Relaxed point defects in SrAlSi5O2N7 (P1)

Each is one defect in a periodic cell, named by the atoms that it adds and removes. Nearby atoms may have rearranged, and its site needn't be the most stable one. Unless it was free, the lattice is the bulk crystal's, which may come from another functional.

One interstitial Cl atom (Al4ClN28O8Si20Sr4, atomic moments summing to 0.7 μB), relaxed in r2SCAN:
65
Lattice="4.9317 5.3836 -6.2867 0.0821 -7.2836 -6.3237 -7.2868 -0.9736 -6.3112" pbc="T T T"
N -1.287 -1.88 -16.162
Si -2.915 -1.517 -15.585
N -3.733 -3.057 -15.399
Si -2.956 -4.443 -14.745
N -1.264 -4.148 -14.543
N -2.949 -0.68 -14.141
Si -5.324 -5.527 -13.544
Si -2.895 0.885 -13.519
N -3.729 -4.869 -13.304
N -1.31 1.529 -13.308
Sr 0.166 -1.787 -12.562
Sr -4.36 -1.824 -12.491
N -6.115 -5.432 -12.012
N -3.689 0.85 -11.987
N 1.226 0.913 -11.969
Al -2.901 -4.849 -11.669
Al -0.488 1.507 -11.692
O 1.867 -3.129 -11.087
O -3.017 -3.22 -10.988
O -0.701 3.108 -10.975
N -3.715 -6.165 -10.653
N -1.304 0.145 -10.708
N 3.603 0.139 -10.661
Si -5.39 -5.889 -10.544
Si -2.969 0.438 -10.507
Si 1.945 0.441 -10.497
N -3.78 -0.939 -9.811
N 1.087 -0.934 -9.824
O -1.002 -4.651 -9.566
Si 1.93 -2.43 -9.588
Si -0.548 3.931 -9.563
O -5.763 -4.687 -9.523
Si -2.949 -2.427 -9.541
O -3.325 1.68 -9.521
Si -0.55 -0.596 -9.351
O 1.568 1.617 -9.44
Si -2.962 -6.902 -9.268
N -6.235 -2.141 -9.193
Si -5.429 -0.582 -9.227
N -1.308 -2.121 -9.107
N 1.104 4.199 -9.142
Si -5.448 -3.499 -8.469
Si -0.539 -3.542 -8.464
N 1.175 -3.437 -8.391
Si 1.876 2.832 -8.413
N -3.744 -3.291 -8.262
N -0.929 0.468 -8.061
N 3.553 3.12 -8.15
N -3.119 -6.123 -7.795
N -5.468 0.123 -7.693
Si -2.939 -4.54 -7.231
Si -0.553 1.918 -7.205
N -1.328 -3.973 -7.034
N 1.046 2.459 -6.98
Cl 0.279 -1.043 -6.526
Sr 0.042 -7.138 -6.23
Sr -2.56 -0.782 -6.179
N -1.29 1.792 -5.679
Al -0.551 -3.864 -5.384
Al 1.902 2.476 -5.355
O -0.988 -2.402 -4.515
N 1.116 1.268 -4.2
Si -0.565 1.401 -4.177
N -1.398 0.041 -3.486
Si -0.623 -1.473 -3.234
